Relaxed crystal structures

AsTeSe2 (P1), relaxed in optB86b-vdW:
{"group": "P1", "cell": {"a": 4.486, "b": 6.411, "c": 9.092, "alpha": 84.72, "beta": 104.33, "gamma": 110.82}, "sites": [["As", "1a", 0, 0, 0], ["As", "1a", 0.4682, 0.5158, 0.775], ["Te", "1a", 0.1858, -0.0024, 0.4392], ["Te", "1a", 0.2552, 0.6113, 0.3624], ["Se", "1a", -0.0283, 0.3761, 0.5739], ["Se", "1a", 0.1857, 0.4044, -0.0145], ["Se", "1a", 0.494, 0.9076, 0.7887], ["Se", "1a", 0.7197, 1.0185, 0.1981]]}

NdTeSe2 (Cmcm), relaxed in optB86b-vdW:
{"group": "Cmcm", "cell": {"a": 4.143, "b": 25.151, "c": 4.095}, "sites": [["Nd", "4c", 0, 0.1738, 0.25], ["Te", "4c", 0, 0.5696, 0.25], ["Se", "4c", 0, 0.2951, 0.25], ["Se", "4c", 0, 0.9238, 0.25]]}

MoTeSe (P-3m1), relaxed in optB86b-vdW:
{"group": "P-3m1", "cell": {"a": 3.416, "c": 13.58}, "sites": [["Mo", "2d", "1/3", "2/3", 0.2348], ["Te", "2d", "1/3", "2/3", 0.6274], ["Se", "2d", "1/3", "2/3", 0.8848]]}

HfTeSe4 (P2/m), relaxed in optB86b-vdW:
{"group": "P2/m", "cell": {"a": 6.111, "b": 3.836, "c": 6.805, "beta": 90.77}, "sites": [["Hf", "1a", 0, 0, 0], ["Te", "1f", 0, 0.5, 0.5], ["Se", "2m", 0.2641, 0, 0.3184], ["Se", "2n", 0.2565, 0.5, 0.8453]]}

Bi2TeSe2 (R-3m), relaxed in optB86b-vdW:
{"group": "R-3m", "cell": {"a": 4.254, "c": 29.5}, "sites": [["Bi", "6c", 0, 0, 0.4054], ["Te", "3a", 0, 0, 0], ["Se", "6c", 0, 0, 0.2096]]}

Bi2TeSe2 (R3m), relaxed in optB86b-vdW:
{"group": "R3m", "cell": {"a": 4.241, "c": 29.639}, "sites": [["Bi", "3a", 0, 0, 0], ["Bi", "3a", 0, 0, 0.2054], ["Te", "3a", 0, 0, 0.3943], ["Se", "3a", 0, 0, 0.6018], ["Se", "3a", 0, 0, 0.8199]]}

BiAsTeSe2 (R3m), relaxed in optB86b-vdW:
{"group": "R3m", "cell": {"a": 4.072, "c": 28.817}, "sites": [["Bi", "3a", 0, 0, 0], ["As", "3a", 0, 0, 0.2078], ["Te", "3a", 0, 0, 0.8197], ["Se", "3a", 0, 0, 0.3908], ["Se", "3a", 0, 0, 0.5998]]}

SbTeSe (C2/m), relaxed in optB86b-vdW:
{"group": "C2/m", "cell": {"a": 14.067, "b": 4.173, "c": 6.803, "beta": 115.36}, "sites": [["Sb", "4i", 0.2319, 0, 0.2415], ["Te", "4i", 0.4175, 0, 0.0698], ["Se", "4i", 0.1281, 0, 0.4817]]}

SbTeSe3 (P21/m), relaxed in optB86b-vdW:
{"group": "P2_1/m", "cell": {"a": 6.483, "b": 4.284, "c": 10.837, "beta": 98.96}, "sites": [["Sb", "2e", 0.2472, 0.25, 0.001], ["Te", "2e", 0.3708, 0.25, 0.3526], ["Se", "2e", 0.5676, 0.25, 0.8292], ["Se", "2e", 0.7378, 0.25, 0.4679], ["Se", "2e", 0.9352, 0.25, 0.1482]]}

Sb2Te2Se (R-3m), relaxed in optB86b-vdW:
{"group": "R-3m", "cell": {"a": 4.22, "c": 30.01}, "sites": [["Se", "3a", 0, 0, 0], ["Sb", "6c", 0, 0, 0.3931], ["Te", "6c", 0, 0, 0.2153]]}
